Relaxed structures from a DFT study of a free-standing 0.63 nm diameter [100] nanowire of Pt (Fm-3m); 8 atoms per repeat

They can include metastable forms, forms that only their symmetry keeps from distorting, and reference structures, such as a clean host or a free molecule. Many lattices were held, and may come from another functional.

A wire (8 Pt atoms), relaxed in PBEsol:
8
Lattice="3.9171 0 0 0 16.6 0 0 -8.3 14.376" pbc="T F F"
Pt 0 3.902 4.66
Pt 1.959 2.548 5.768
Pt 1.959 5.19 5.872
Pt 0 3.568 7.188
Pt 0 6.352 7.188
Pt 1.959 5.19 8.504
Pt 1.959 2.548 8.608
Pt 0 3.902 9.716
